Relaxed structures: Ge0.875Sn0.125/Si0.53125Ge0.46875 on Ge0.9Sn0.1(001)

Each layer is strained to the substrate's lattice, and an alloy is one quasirandom cell.

Bulk Si0.53125Ge0.46875, strained in its (001) plane (15 Ge and 17 Si atoms), relaxed in r2SCAN+rVV10:
32
Lattice="8.1162 0 0 0 8.1162 0 0 0 10.7283" pbc="T T T"
Ge 0.031 0.031 0.693
Ge 0.031 4.027 0.692
Si 4.027 4.088 0.694
Si 4.027 8.086 0.696
Si 2.06 4.058 2.036
Ge 6.055 4.058 2.04
Si 2.056 8.115 2.043
Ge 6.059 8.115 2.048
Si 2.072 2.033 3.33
Si 2.013 6.082 3.331
Si 6.046 2.033 3.385
Si 6.105 6.082 3.386
Si 4.043 2.03 4.695
Ge 0.015 2.057 4.658
Si 0.016 6.06 4.66
Ge 4.043 6.087 4.696
Si 4.027 0.03 6.014
Si 4.028 4.029 6.013
Si 0.031 4.087 6.01
Ge 0.031 8.086 6.01
Si 2.059 0.001 7.347
Si 2.034 4.058 7.326
Ge 6.084 4.058 7.328
Ge 6.056 0.001 7.351
Ge 2.01 2.033 8.681
Ge 6.106 2.034 8.742
Ge 2.073 6.084 8.68
Ge 6.043 6.083 8.741
Si 0.017 2.029 10.056
Ge 4.04 2.032 10.109
Ge 0.016 6.088 10.056
Si 4.04 6.083 10.106

A superlattice of the two layers (64 Ge, 27 Si and 5 Sn atoms), relaxed in r2SCAN:
96
Lattice="8.1162 0 0 0 8.1162 0 0 0 33.4534" pbc="T T T"
Ge 4.07 4.03 0.747
Ge 8.107 4.111 0.701
Ge 0.001 8.059 0.721
Ge 4.062 0.023 0.766
Ge 2.012 4.081 2.096
Ge 2.014 8.088 2.145
Ge 6.108 4.069 2.157
Ge 6.109 8.098 2.162
Ge 6.188 2.026 3.539
Ge 1.937 2.052 3.451
Ge 2.045 6.056 3.568
Ge 6.078 6.082 3.608
Ge 0.052 2.045 4.986
Sn 4.017 2.043 4.98
Ge 0.024 6.066 4.975
Ge 4.039 6.059 5.04
Ge 0.105 8.103 6.347
Ge 0.027 4.069 6.432
Ge 4.044 4.115 6.55
Ge 3.939 8.041 6.465
Sn 6.116 0.053 7.851
Ge 6.129 4.026 7.863
Ge 1.998 4.089 7.942
Ge 1.984 8.079 7.932
Ge 1.944 2.027 9.305
Ge 6.187 2.128 9.376
Ge 2.006 6.084 9.423
Sn 6.093 6.012 9.508
Sn 4.047 2.049 10.849
Ge 0.026 2.053 10.852
Ge 0.105 6.075 10.949
Ge 3.942 6.071 10.958
Ge 0.02 0.006 12.291
Ge 0.046 4.061 12.33
Ge 4.013 4.123 12.423
Ge 4.039 8.054 12.383
Ge 6.114 4.093 13.736
Ge 6.115 8.084 13.73
Ge 2.001 4.066 13.816
Ge 2.001 8.113 13.764
Ge 1.957 2.018 15.149
Ge 6.16 2.028 15.093
Ge 2.009 6.101 15.212
Ge 6.104 6.091 15.206
Sn 4.069 2.022 16.646
Ge 8.107 2.025 16.581
Ge 0 6.093 16.626
Ge 4.053 6.095 16.629
Ge 0.016 0.01 18.018
Ge 0.019 4.05 18.008
Si 4.037 4.16 18.067
Si 4.04 8.015 18.089
Si 2.048 4.075 19.374
Ge 6.065 4.079 19.402
Si 2.042 8.099 19.387
Ge 6.073 8.096 19.42
Si 2.068 2.034 20.666
Si 6.047 2.035 20.734
Si 1.992 6.081 20.698
Si 6.121 6.08 20.773
Si 4.039 2.031 22.043
Ge 0.016 2.058 22.014
Si 0.017 6.058 22.049
Ge 4.038 6.086 22.056
Si 4.024 0.033 23.376
Si 4.025 4.026 23.376
Si 0.032 4.081 23.384
Ge 0.032 8.091 23.384
Si 2.061 0.004 24.722
Ge 6.052 0.004 24.726
Si 2.035 4.054 24.699
Ge 6.08 4.054 24.703
Ge 2.012 2.034 26.061
Ge 6.104 2.034 26.126
Ge 2.073 6.082 26.057
Ge 6.041 6.081 26.121
Si 0.02 2.029 27.442
Ge 0.018 6.086 27.442
Ge 4.037 2.035 27.495
Si 4.036 6.079 27.495
Ge 0.037 0.033 28.812
Ge 0.037 4.024 28.816
Si 4.023 4.084 28.823
Si 4.022 8.088 28.809
Si 2.062 0 30.173
Ge 6.055 0.002 30.154
Si 2.06 4.054 30.18
Ge 6.057 4.053 30.165
Si 2.073 2.025 31.485
Si 6.048 2.022 31.511
Si 2.017 6.088 31.47
Si 6.104 6.091 31.49
Ge 0.003 2.022 32.808
Si 4.059 2.023 32.836
Si 0 6.09 32.769
Ge 4.063 6.089 32.822
